Relaxed structures from a DFT study of the reaction Cl* + H* → HCl(g) (recombinative desorption) at two neighbouring atoms of a step's edge (Si-Cl and Ge-H) on otherwise H-covered Si(001)-2×1 with unrebonded SB steps

They can include metastable forms and reference structures, such as a clean host or a free molecule. Learned potentials proposed many of the starting structures, and made any amorphous part.

A slab (ClGeH99Si203), relaxed in r2SCAN+rVV10 with the first 128 atoms held:
304
Lattice="15.3748 0 0 0 30.7495 0 0 0 22.5" pbc="T T F"
H 1.922 0.789 6
H 5.766 0.789 6
H 9.609 0.789 6
H 13.453 0.789 6
H 1.922 3.055 6
H 5.766 3.055 6
H 9.609 3.055 6
H 13.453 3.055 6
H 1.922 4.633 6
H 5.766 4.633 6
H 9.609 4.633 6
H 13.453 4.633 6
H 1.922 6.899 6
H 5.766 6.899 6
H 9.609 6.899 6
H 13.453 6.899 6
H 1.922 8.476 6
H 5.766 8.476 6
H 9.609 8.476 6
H 13.453 8.476 6
H 1.922 10.742 6
H 5.766 10.742 6
H 9.609 10.742 6
H 13.453 10.742 6
H 1.922 12.32 6
H 5.766 12.32 6
H 9.609 12.32 6
H 13.453 12.32 6
H 1.922 14.586 6
H 5.766 14.586 6
H 9.609 14.586 6
H 13.453 14.586 6
H 1.922 16.164 6
H 5.766 16.164 6
H 9.609 16.164 6
H 13.453 16.164 6
H 1.922 18.43 6
H 5.766 18.43 6
H 9.609 18.43 6
H 13.453 18.43 6
H 1.922 20.007 6
H 5.766 20.007 6
H 9.609 20.007 6
H 13.453 20.007 6
H 1.922 22.273 6
H 5.766 22.273 6
H 9.609 22.273 6
H 13.453 22.273 6
H 1.922 23.851 6
H 5.766 23.851 6
H 9.609 23.851 6
H 13.453 23.851 6
H 1.922 26.117 6
H 5.766 26.117 6
H 9.609 26.117 6
H 13.453 26.117 6
H 1.922 27.695 6
H 5.766 27.695 6
H 9.609 27.695 6
H 13.453 27.695 6
H 1.922 29.961 6
H 5.766 29.961 6
H 9.609 29.961 6
H 13.453 29.961 6
Si 1.922 1.922 6.968
Si 5.766 1.922 6.968
Si 9.609 1.922 6.968
Si 13.453 1.922 6.968
Si 1.922 5.766 6.968
Si 5.766 5.766 6.968
Si 9.609 5.766 6.968
Si 13.453 5.766 6.968
Si 1.922 9.609 6.968
Si 5.766 9.609 6.968
Si 9.609 9.609 6.968
Si 13.453 9.609 6.968
Si 1.922 13.453 6.968
Si 5.766 13.453 6.968
Si 9.609 13.453 6.968
Si 13.453 13.453 6.968
Si 1.922 17.297 6.968
Si 5.766 17.297 6.968
Si 9.609 17.297 6.968
Si 13.453 17.297 6.968
Si 1.922 21.14 6.968
Si 5.766 21.14 6.968
Si 9.609 21.14 6.968
Si 13.453 21.14 6.968
Si 1.922 24.984 6.968
Si 5.766 24.984 6.968
Si 9.609 24.984 6.968
Si 13.453 24.984 6.968
Si 1.922 28.828 6.968
Si 5.766 28.828 6.968
Si 9.609 28.828 6.968
Si 13.453 28.828 6.968
Si 0 1.922 8.327
Si 3.844 1.922 8.327
Si 7.687 1.922 8.327
Si 11.531 1.922 8.327
Si 0 5.766 8.327
Si 3.844 5.766 8.327
Si 7.687 5.766 8.327
Si 11.531 5.766 8.327
Si 0 9.609 8.327
Si 3.844 9.609 8.327
Si 7.687 9.609 8.327
Si 11.531 9.609 8.327
Si 0 13.453 8.327
Si 3.844 13.453 8.327
Si 7.687 13.453 8.327
Si 11.531 13.453 8.327
Si 0 17.297 8.327
Si 3.844 17.297 8.327
Si 7.687 17.297 8.327
Si 11.531 17.297 8.327
Si 0 21.14 8.327
Si 3.844 21.14 8.327
Si 7.687 21.14 8.327
Si 11.531 21.14 8.327
Si 0 24.984 8.327
Si 3.844 24.984 8.327
Si 7.687 24.984 8.327
Si 11.531 24.984 8.327
Si 0 28.828 8.327
Si 3.844 28.828 8.327
Si 7.687 28.828 8.327
Si 11.531 28.828 8.327
Si 0 0.002 9.624
Si 3.843 0.001 9.624
Si 7.687 0.001 9.624
Si 11.531 0.002 9.624
Si 0 7.686 9.625
Si 3.845 7.686 9.625
Si 7.687 7.685 9.626
Si 11.53 7.686 9.625
Si 0.001 3.843 9.745
Si 3.839 3.841 9.741
Si 7.688 3.842 9.743
Si 11.534 3.841 9.741
Si 3.866 11.512 9.721
Si 7.67 11.512 9.717
Si 11.542 11.513 9.723
Si 15.359 11.513 9.715
Si 3.861 15.373 9.684
Si 7.668 15.373 9.685
Si 11.552 15.371 9.688
Si 15.355 15.372 9.687
Si 3.876 19.22 9.68
Si 7.654 19.219 9.682
Si 11.567 19.22 9.681
Si 15.34 19.219 9.682
Si 3.863 23.066 9.686
Si 7.667 23.066 9.686
Si 11.552 23.066 9.685
Si 15.355 23.066 9.686
Si 3.86 26.924 9.714
Si 7.67 26.924 9.714
Si 11.549 26.924 9.713
Si 15.358 26.924 9.714
Si 1.922 0.02 10.932
Si 5.765 0.004 10.932
Si 9.609 0.018 10.931
Si 13.453 0.006 10.932
Si 1.922 7.665 10.932
Si 5.765 7.678 10.935
Si 9.61 7.662 10.934
Si 13.453 7.68 10.932
Si 1.922 15.327 10.996
Si 9.607 15.333 10.997
Si 1.921 19.219 10.953
Si 9.611 19.225 10.951
Si 1.922 23.11 10.994
Si 9.61 23.114 10.991
Si 9.61 26.996 11.05
Si 5.76 3.833 11.141
Si 9.615 3.833 11.143
Si 13.454 3.842 11.15
Si 1.924 11.44 11.055
Si 9.6 11.43 11.067
Si 13.454 11.514 11.142
Si 5.765 15.395 11.095
Si 13.454 15.386 11.103
Si 5.763 19.227 11.121
Si 13.452 19.22 11.127
Si 5.765 23.056 11.098
Si 13.454 23.053 11.099
Si 5.765 26.92 11.139
Si 13.454 26.92 11.139
Si 1.922 26.994 11.052
Si 1.921 3.842 11.152
Si 5.773 11.508 11.154
Si 1.93 13.381 12.335
Si 9.599 13.382 12.332
Si 1.921 17.287 12.268
Si 9.612 17.297 12.267
Si 1.922 21.151 12.268
Si 9.61 21.158 12.266
Si 1.922 25.055 12.334
Si 9.61 25.059 12.331
Si 1.922 1.83 12.416
Si 5.765 1.822 12.409
Si 9.61 1.828 12.414
Si 13.453 1.825 12.411
Si 5.757 5.844 12.396
Si 9.618 5.838 12.401
Si 1.922 5.854 12.415
Si 13.454 5.859 12.41
Si 1.924 9.484 12.402
Si 5.774 9.487 12.428
Si 9.6 9.47 12.42
Si 13.451 9.498 12.411
Si 1.922 28.949 12.399
Si 5.765 28.934 12.408
Si 9.609 28.949 12.4
Si 13.453 28.935 12.407
Si 5.754 13.49 12.491
Si 13.473 13.478 12.492
Si 5.76 17.306 12.516
Si 13.453 17.296 12.526
Si 5.764 21.15 12.52
Si 13.454 21.146 12.521
Si 5.765 24.96 12.495
Si 13.454 24.958 12.494
Si -0.001 1.21 13.629
Si 3.844 1.209 13.628
Si 7.687 1.211 13.626
Si 11.532 1.209 13.628
Si 7.686 6.423 13.602
Si -0.001 6.474 13.628
Si 3.846 6.467 13.626
Si 11.53 6.467 13.627
Si 7.687 8.82 13.637
Si 0.001 8.886 13.625
Si 3.843 8.879 13.63
Si 11.531 8.879 13.63
Si 0.001 29.548 13.624
Si 3.843 29.547 13.624
Si 7.688 29.548 13.623
Si 11.531 29.547 13.624
Si 7.749 13.582 13.749
Si 7.793 17.351 13.747
Si 0.082 13.48 13.771
Si 3.774 13.483 13.777
Ge 11.466 13.48 13.811
Si 0.111 17.299 13.763
Si 3.732 17.302 13.762
Si 11.419 17.313 13.766
Si 0.111 21.141 13.761
Si 3.732 21.143 13.761
Si 7.798 21.167 13.757
Si 11.421 21.154 13.759
Si 0.071 24.959 13.768
Si 3.773 24.959 13.768
Si 7.759 24.974 13.765
Si 11.461 24.966 13.765
H 0.096 12.263 14.643
H 3.762 12.263 14.643
H 0.087 26.176 14.639
H 3.756 26.176 14.64
H 7.776 26.198 14.626
H 11.445 26.187 14.632
H 11.45 12.226 14.702
H 3.848 1.738 15.024
H 7.684 1.739 15.023
H 11.534 1.738 15.024
H 15.371 1.738 15.025
H 3.85 5.933 15.021
H 7.683 5.888 14.997
H 11.532 5.933 15.021
H 15.372 5.944 15.024
H 0.008 9.415 15.02
H 3.831 9.405 15.026
H 11.528 9.405 15.027
Si 0.719 15.39 14.998
Si 3.13 15.393 15
Si 10.798 15.432 15.03
Si 8.393 15.465 14.996
Si 0.718 19.221 14.98
Si 3.125 19.222 14.979
Si 10.812 19.238 14.979
Si 8.405 19.255 14.978
Si 0.716 23.052 14.996
Si 3.127 23.052 14.996
Si 8.404 23.072 14.996
Si 10.815 23.063 14.996
H 0.008 29.017 15.019
H 3.835 29.017 15.019
H 7.695 29.02 15.019
H 11.523 29.017 15.019
H 7.695 9.232 15.065
Cl 7.74 11.997 15.113
H 0.181 15.406 16.39
H 3.667 15.413 16.392
H 7.813 15.428 16.37
H 11.321 15.46 16.427
H 0.182 19.221 16.373
H 3.663 19.221 16.372
H 7.862 19.238 16.368
H 11.347 19.234 16.372
H 0.179 23.032 16.389
H 3.664 23.033 16.389
H 7.866 23.044 16.388
H 11.352 23.041 16.388

A slab (GeH98Si203), relaxed in r2SCAN+rVV10 with the first 128 atoms held:
302
Lattice="15.3748 0 0 0 30.7495 0 0 0 22.5" pbc="T T F"
H 1.922 0.789 6
H 5.766 0.789 6
H 9.609 0.789 6
H 13.453 0.789 6
H 1.922 3.055 6
H 5.766 3.055 6
H 9.609 3.055 6
H 13.453 3.055 6
H 1.922 4.633 6
H 5.766 4.633 6
H 9.609 4.633 6
H 13.453 4.633 6
H 1.922 6.899 6
H 5.766 6.899 6
H 9.609 6.899 6
H 13.453 6.899 6
H 1.922 8.476 6
H 5.766 8.476 6
H 9.609 8.476 6
H 13.453 8.476 6
H 1.922 10.742 6
H 5.766 10.742 6
H 9.609 10.742 6
H 13.453 10.742 6
H 1.922 12.32 6
H 5.766 12.32 6
H 9.609 12.32 6
H 13.453 12.32 6
H 1.922 14.586 6
H 5.766 14.586 6
H 9.609 14.586 6
H 13.453 14.586 6
H 1.922 16.164 6
H 5.766 16.164 6
H 9.609 16.164 6
H 13.453 16.164 6
H 1.922 18.43 6
H 5.766 18.43 6
H 9.609 18.43 6
H 13.453 18.43 6
H 1.922 20.007 6
H 5.766 20.007 6
H 9.609 20.007 6
H 13.453 20.007 6
H 1.922 22.273 6
H 5.766 22.273 6
H 9.609 22.273 6
H 13.453 22.273 6
H 1.922 23.851 6
H 5.766 23.851 6
H 9.609 23.851 6
H 13.453 23.851 6
H 1.922 26.117 6
H 5.766 26.117 6
H 9.609 26.117 6
H 13.453 26.117 6
H 1.922 27.695 6
H 5.766 27.695 6
H 9.609 27.695 6
H 13.453 27.695 6
H 1.922 29.961 6
H 5.766 29.961 6
H 9.609 29.961 6
H 13.453 29.961 6
Si 1.922 1.922 6.968
Si 5.766 1.922 6.968
Si 9.609 1.922 6.968
Si 13.453 1.922 6.968
Si 1.922 5.766 6.968
Si 5.766 5.766 6.968
Si 9.609 5.766 6.968
Si 13.453 5.766 6.968
Si 1.922 9.609 6.968
Si 5.766 9.609 6.968
Si 9.609 9.609 6.968
Si 13.453 9.609 6.968
Si 1.922 13.453 6.968
Si 5.766 13.453 6.968
Si 9.609 13.453 6.968
Si 13.453 13.453 6.968
Si 1.922 17.297 6.968
Si 5.766 17.297 6.968
Si 9.609 17.297 6.968
Si 13.453 17.297 6.968
Si 1.922 21.14 6.968
Si 5.766 21.14 6.968
Si 9.609 21.14 6.968
Si 13.453 21.14 6.968
Si 1.922 24.984 6.968
Si 5.766 24.984 6.968
Si 9.609 24.984 6.968
Si 13.453 24.984 6.968
Si 1.922 28.828 6.968
Si 5.766 28.828 6.968
Si 9.609 28.828 6.968
Si 13.453 28.828 6.968
Si 0 1.922 8.327
Si 3.844 1.922 8.327
Si 7.687 1.922 8.327
Si 11.531 1.922 8.327
Si 0 5.766 8.327
Si 3.844 5.766 8.327
Si 7.687 5.766 8.327
Si 11.531 5.766 8.327
Si 0 9.609 8.327
Si 3.844 9.609 8.327
Si 7.687 9.609 8.327
Si 11.531 9.609 8.327
Si 0 13.453 8.327
Si 3.844 13.453 8.327
Si 7.687 13.453 8.327
Si 11.531 13.453 8.327
Si 0 17.297 8.327
Si 3.844 17.297 8.327
Si 7.687 17.297 8.327
Si 11.531 17.297 8.327
Si 0 21.14 8.327
Si 3.844 21.14 8.327
Si 7.687 21.14 8.327
Si 11.531 21.14 8.327
Si 0 24.984 8.327
Si 3.844 24.984 8.327
Si 7.687 24.984 8.327
Si 11.531 24.984 8.327
Si 0 28.828 8.327
Si 3.844 28.828 8.327
Si 7.687 28.828 8.327
Si 11.531 28.828 8.327
Si 0 0.002 9.624
Si 3.844 0.002 9.625
Si 7.688 0.002 9.625
Si 11.531 0.002 9.624
Si 3.842 7.686 9.624
Si 7.69 7.686 9.625
Si 11.535 7.686 9.624
Si 15.373 7.686 9.624
Si 0 3.844 9.745
Si 3.843 3.844 9.747
Si 7.689 3.844 9.746
Si 11.53 3.844 9.746
Si 3.851 11.512 9.709
Si 7.679 11.517 9.707
Si 11.564 11.51 9.713
Si 15.35 11.515 9.717
Si 3.845 15.371 9.682
Si 7.675 15.367 9.689
Si 11.558 15.364 9.704
Si 15.341 15.372 9.687
Si 3.873 19.219 9.681
Si 7.655 19.218 9.684
Si 11.571 19.219 9.68
Si 15.338 19.219 9.681
Si 3.864 23.066 9.687
Si 7.668 23.065 9.687
Si 11.553 23.066 9.686
Si 15.355 23.066 9.686
Si 3.861 26.924 9.714
Si 7.671 26.924 9.715
Si 11.549 26.924 9.714
Si 15.358 26.924 9.714
Si 1.922 0.022 10.932
Si 5.766 0.008 10.932
Si 9.61 0.022 10.932
Si 13.453 0.008 10.933
Si 1.92 7.668 10.932
Si 5.766 7.678 10.928
Si 9.613 7.666 10.931
Si 13.453 7.688 10.937
Si 9.615 19.225 10.949
Si 9.617 11.44 11.035
Si 1.91 15.329 10.996
Si 9.595 15.325 11.03
Si 1.919 19.22 10.953
Si 1.921 23.111 10.994
Si 9.611 23.112 10.994
Si 1.918 11.445 11.052
Si 5.766 11.494 11.113
Si 5.766 15.414 11.08
Si 13.454 15.363 11.124
Si 5.762 19.227 11.12
Si 13.454 19.216 11.128
Si 5.766 23.054 11.099
Si 13.454 23.052 11.1
Si 5.765 26.921 11.14
Si 13.453 26.921 11.14
Si 1.922 26.995 11.052
Si 9.61 26.996 11.051
Si 1.922 3.845 11.154
Si 5.767 3.846 11.153
Si 9.609 3.846 11.156
Si 13.453 3.847 11.152
Si 13.458 11.547 11.159
Si 1.915 13.384 12.335
Si 1.915 17.289 12.268
Si 9.625 17.3 12.274
Si 1.921 21.152 12.267
Si 9.614 21.153 12.268
Si 1.922 25.056 12.334
Si 9.611 25.057 12.333
Si 1.922 1.832 12.416
Si 5.766 1.827 12.412
Si 9.609 1.832 12.416
Si 13.453 1.827 12.411
Si 1.92 5.859 12.417
Si 5.767 5.866 12.414
Si 9.613 5.86 12.418
Si 13.452 5.866 12.411
Si 1.918 9.489 12.399
Si 5.763 9.497 12.405
Si 9.623 9.491 12.391
Si 13.451 9.516 12.406
Si 9.792 13.313 12.396
Si 5.766 28.936 12.408
Si 13.453 28.936 12.407
Si 1.922 28.951 12.399
Si 9.61 28.951 12.399
Si 5.72 13.459 12.455
Si 5.758 17.308 12.524
Si 13.446 17.29 12.52
Si 5.765 21.147 12.523
Si 13.453 21.143 12.52
Si 5.766 24.959 12.496
Si 13.454 24.957 12.494
Si 13.383 13.485 12.552
Si 7.813 13.827 13.41
Si -0.001 1.211 13.628
Si 3.844 1.211 13.628
Si 7.687 1.21 13.629
Si 11.532 1.211 13.628
Si 3.844 6.479 13.628
Si 7.69 6.49 13.627
Si 11.535 6.485 13.63
Si 15.373 6.482 13.629
Si 3.84 8.891 13.622
Si 7.697 8.905 13.612
Si 11.536 8.899 13.629
Si 15.37 8.894 13.623
Si 0 29.549 13.624
Si 3.843 29.549 13.624
Si 7.688 29.548 13.624
Si 11.531 29.549 13.624
Si 7.799 17.352 13.741
Si 0.05 13.478 13.751
Si 3.761 13.495 13.781
Si 0.104 17.297 13.762
Si 3.726 17.305 13.761
Si 11.425 17.269 13.779
Si 0.11 21.141 13.761
Si 3.731 21.143 13.761
Si 11.423 21.137 13.763
Si 7.8 21.154 13.757
Si 0.071 24.959 13.768
Si 3.773 24.96 13.768
Si 7.76 24.965 13.767
Si 11.462 24.959 13.768
Ge 11.508 13.115 14.085
H 0.099 12.271 14.638
H 3.78 12.269 14.637
H 0.088 26.176 14.639
H 3.756 26.177 14.639
H 7.776 26.185 14.635
H 11.445 26.177 14.639
H 3.847 1.738 15.025
H 7.684 1.738 15.026
H 11.534 1.738 15.025
H 15.372 1.739 15.025
H 11.535 5.947 15.024
H 3.848 5.954 15.026
H 7.685 5.973 15.028
H 15.372 5.952 15.025
H 0.011 9.421 15.019
H 3.84 9.424 15.016
H 7.698 9.445 15.005
H 11.517 9.424 15.024
Si 10.868 15.309 14.965
Si 0.707 15.379 14.987
Si 3.119 15.402 15.004
Si 8.463 15.437 14.958
Si 0.715 19.219 14.978
Si 3.122 19.225 14.98
Si 8.418 19.248 14.991
Si 10.826 19.209 14.977
Si 0.715 23.051 14.995
Si 3.126 23.053 14.996
Si 8.407 23.061 14.996
Si 10.818 23.051 14.995
H 0.008 29.019 15.019
H 3.836 29.019 15.019
H 7.695 29.018 15.019
H 11.523 29.019 15.019
H 7.751 15.307 16.262
H 0.181 15.405 16.384
H 3.663 15.416 16.394
H 11.277 15.481 16.394
H 0.181 19.223 16.372
H 3.663 19.221 16.372
H 7.868 19.237 16.379
H 11.352 19.226 16.374
H 0.18 23.033 16.388
H 3.663 23.033 16.389
H 7.868 23.035 16.387
H 11.352 23.035 16.388

A slab (GeH98Si203), relaxed in r2SCAN+rVV10 with the first 128 atoms held:
302
Lattice="15.3748 0 0 0 30.7495 0 0 0 22.5" pbc="T T F"
H 1.922 0.789 6
H 5.766 0.789 6
H 9.609 0.789 6
H 13.453 0.789 6
H 1.922 3.055 6
H 5.766 3.055 6
H 9.609 3.055 6
H 13.453 3.055 6
H 1.922 4.633 6
H 5.766 4.633 6
H 9.609 4.633 6
H 13.453 4.633 6
H 1.922 6.899 6
H 5.766 6.899 6
H 9.609 6.899 6
H 13.453 6.899 6
H 1.922 8.476 6
H 5.766 8.476 6
H 9.609 8.476 6
H 13.453 8.476 6
H 1.922 10.742 6
H 5.766 10.742 6
H 9.609 10.742 6
H 13.453 10.742 6
H 1.922 12.32 6
H 5.766 12.32 6
H 9.609 12.32 6
H 13.453 12.32 6
H 1.922 14.586 6
H 5.766 14.586 6
H 9.609 14.586 6
H 13.453 14.586 6
H 1.922 16.164 6
H 5.766 16.164 6
H 9.609 16.164 6
H 13.453 16.164 6
H 1.922 18.43 6
H 5.766 18.43 6
H 9.609 18.43 6
H 13.453 18.43 6
H 1.922 20.007 6
H 5.766 20.007 6
H 9.609 20.007 6
H 13.453 20.007 6
H 1.922 22.273 6
H 5.766 22.273 6
H 9.609 22.273 6
H 13.453 22.273 6
H 1.922 23.851 6
H 5.766 23.851 6
H 9.609 23.851 6
H 13.453 23.851 6
H 1.922 26.117 6
H 5.766 26.117 6
H 9.609 26.117 6
H 13.453 26.117 6
H 1.922 27.695 6
H 5.766 27.695 6
H 9.609 27.695 6
H 13.453 27.695 6
H 1.922 29.961 6
H 5.766 29.961 6
H 9.609 29.961 6
H 13.453 29.961 6
Si 1.922 1.922 6.968
Si 5.766 1.922 6.968
Si 9.609 1.922 6.968
Si 13.453 1.922 6.968
Si 1.922 5.766 6.968
Si 5.766 5.766 6.968
Si 9.609 5.766 6.968
Si 13.453 5.766 6.968
Si 1.922 9.609 6.968
Si 5.766 9.609 6.968
Si 9.609 9.609 6.968
Si 13.453 9.609 6.968
Si 1.922 13.453 6.968
Si 5.766 13.453 6.968
Si 9.609 13.453 6.968
Si 13.453 13.453 6.968
Si 1.922 17.297 6.968
Si 5.766 17.297 6.968
Si 9.609 17.297 6.968
Si 13.453 17.297 6.968
Si 1.922 21.14 6.968
Si 5.766 21.14 6.968
Si 9.609 21.14 6.968
Si 13.453 21.14 6.968
Si 1.922 24.984 6.968
Si 5.766 24.984 6.968
Si 9.609 24.984 6.968
Si 13.453 24.984 6.968
Si 1.922 28.828 6.968
Si 5.766 28.828 6.968
Si 9.609 28.828 6.968
Si 13.453 28.828 6.968
Si 0 1.922 8.327
Si 3.844 1.922 8.327
Si 7.687 1.922 8.327
Si 11.531 1.922 8.327
Si 0 5.766 8.327
Si 3.844 5.766 8.327
Si 7.687 5.766 8.327
Si 11.531 5.766 8.327
Si 0 9.609 8.327
Si 3.844 9.609 8.327
Si 7.687 9.609 8.327
Si 11.531 9.609 8.327
Si 0 13.453 8.327
Si 3.844 13.453 8.327
Si 7.687 13.453 8.327
Si 11.531 13.453 8.327
Si 0 17.297 8.327
Si 3.844 17.297 8.327
Si 7.687 17.297 8.327
Si 11.531 17.297 8.327
Si 0 21.14 8.327
Si 3.844 21.14 8.327
Si 7.687 21.14 8.327
Si 11.531 21.14 8.327
Si 0 24.984 8.327
Si 3.844 24.984 8.327
Si 7.687 24.984 8.327
Si 11.531 24.984 8.327
Si 0 28.828 8.327
Si 3.844 28.828 8.327
Si 7.687 28.828 8.327
Si 11.531 28.828 8.327
Si 0 0.002 9.625
Si 3.844 0.002 9.624
Si 7.687 0.002 9.624
Si 11.531 0.002 9.625
Si 0.002 7.686 9.624
Si 3.847 7.686 9.625
Si 7.684 7.686 9.624
Si 11.528 7.686 9.625
Si 0 3.844 9.747
Si 3.843 3.844 9.745
Si 7.688 3.844 9.746
Si 11.53 3.844 9.746
Si 3.873 11.515 9.718
Si 7.655 11.509 9.711
Si 11.538 11.519 9.712
Si 15.372 11.511 9.707
Si 0 15.372 9.681
Si 3.878 15.372 9.685
Si 7.663 15.365 9.702
Si 11.546 15.367 9.689
Si 3.877 19.219 9.68
Si 7.647 19.219 9.68
Si 11.562 19.217 9.685
Si 15.341 19.218 9.683
Si 3.863 23.066 9.686
Si 7.665 23.066 9.686
Si 11.549 23.065 9.687
Si 15.354 23.066 9.687
Si 3.86 26.924 9.714
Si 7.67 26.924 9.714
Si 11.548 26.924 9.715
Si 15.358 26.924 9.714
Si 1.922 0.022 10.932
Si 5.765 0.008 10.933
Si 9.609 0.021 10.932
Si 13.453 0.007 10.932
Si 1.924 7.667 10.932
Si 5.766 7.689 10.937
Si 9.605 7.666 10.932
Si 13.453 7.677 10.928
Si 9.595 11.438 11.04
Si 1.936 15.329 10.995
Si 9.625 15.324 11.028
Si 1.922 19.22 10.953
Si 9.602 19.223 10.951
Si 1.921 23.11 10.994
Si 9.607 23.111 10.994
Si 1.93 11.444 11.052
Si 13.458 11.49 11.11
Si 5.765 15.366 11.119
Si 13.457 15.413 11.08
Si 5.761 19.219 11.124
Si 13.452 19.221 11.125
Si 5.764 23.053 11.1
Si 13.452 23.052 11.1
Si 5.765 26.921 11.14
Si 13.453 26.92 11.14
Si 1.922 26.995 11.052
Si 9.608 26.995 11.051
Si 1.922 3.845 11.154
Si 5.765 3.847 11.152
Si 9.61 3.845 11.156
Si 13.452 3.845 11.153
Si 5.766 11.546 11.162
Si 1.947 13.384 12.334
Si 1.925 17.289 12.267
Si 9.588 17.296 12.275
Si 1.921 21.152 12.267
Si 9.603 21.152 12.268
Si 1.921 25.056 12.334
Si 9.606 25.057 12.334
Si 1.922 1.832 12.416
Si 5.765 1.827 12.411
Si 9.609 1.832 12.416
Si 13.452 1.826 12.412
Si 1.924 5.858 12.417
Si 5.767 5.865 12.411
Si 9.605 5.859 12.418
Si 13.452 5.865 12.414
Si 1.927 9.488 12.399
Si 5.77 9.515 12.409
Si 9.594 9.489 12.394
Si 13.456 9.496 12.404
Si 9.389 13.316 12.392
Si 13.532 13.456 12.44
Si 5.765 28.936 12.407
Si 13.453 28.935 12.408
Si 1.922 28.95 12.399
Si 9.609 28.95 12.399
Si 5.767 17.295 12.513
Si 13.453 17.3 12.532
Si 5.763 21.144 12.519
Si 13.451 21.145 12.525
Si 5.764 24.958 12.495
Si 13.452 24.957 12.496
Si 5.852 13.491 12.551
Ge 11.415 13.786 13.456
Si -0.001 1.211 13.629
Si 3.845 1.211 13.628
Si 7.686 1.211 13.628
Si 11.531 1.21 13.629
Si 0.001 6.478 13.628
Si 3.847 6.481 13.629
Si 7.684 6.483 13.632
Si 11.528 6.489 13.627
Si 0.005 8.89 13.622
Si 3.849 8.893 13.624
Si 7.683 8.897 13.634
Si 11.523 8.905 13.612
Si 0 29.549 13.624
Si 3.843 29.549 13.624
Si 7.687 29.549 13.624
Si 11.53 29.548 13.624
Si 0.103 13.49 13.78
Si 3.809 13.479 13.755
Si 0.116 17.301 13.764
Si 3.738 17.299 13.758
Si 7.782 17.27 13.774
Si 11.407 17.344 13.75
Si 0.11 21.142 13.762
Si 3.732 21.141 13.76
Si 7.792 21.136 13.763
Si 11.415 21.153 13.759
Si 0.07 24.959 13.768
Si 3.771 24.959 13.768
Si 7.755 24.959 13.768
Si 11.458 24.965 13.767
Si 7.707 13.18 14.009
H 0.083 12.262 14.633
H 3.758 12.272 14.639
H 0.086 26.176 14.639
H 3.754 26.176 14.639
H 7.773 26.176 14.639
H 11.442 26.184 14.635
Si 8.311 15.291 14.942
H 3.847 1.739 15.025
H 7.684 1.739 15.025
H 11.534 1.738 15.026
H 15.371 1.738 15.025
H 7.683 5.941 15.023
H 3.846 5.951 15.025
H 11.534 5.974 15.028
H 15.371 5.953 15.026
H 0.004 9.423 15.016
H 3.831 9.42 15.02
H 7.702 9.42 15.029
H 11.523 9.445 15.005
Si 0.733 15.399 15.005
Si 3.145 15.381 14.987
Si 10.714 15.452 14.991
Si 0.72 19.223 14.98
Si 3.128 19.218 14.977
Si 8.386 19.207 14.976
Si 10.794 19.247 14.992
Si 0.716 23.052 14.997
Si 3.127 23.051 14.995
Si 8.398 23.05 14.995
Si 10.809 23.06 14.996
H 0.008 29.019 15.019
H 3.836 29.019 15.019
H 7.695 29.019 15.019
H 11.523 29.018 15.019
H 11.396 15.34 16.313
H 0.188 15.407 16.394
H 3.672 15.41 16.383
H 7.867 15.441 16.363
H 0.181 19.22 16.373
H 3.662 19.221 16.371
H 7.859 19.226 16.373
H 11.341 19.236 16.38
H 0.179 23.032 16.389
H 3.663 23.032 16.388
H 7.864 23.034 16.388
H 11.347 23.035 16.388
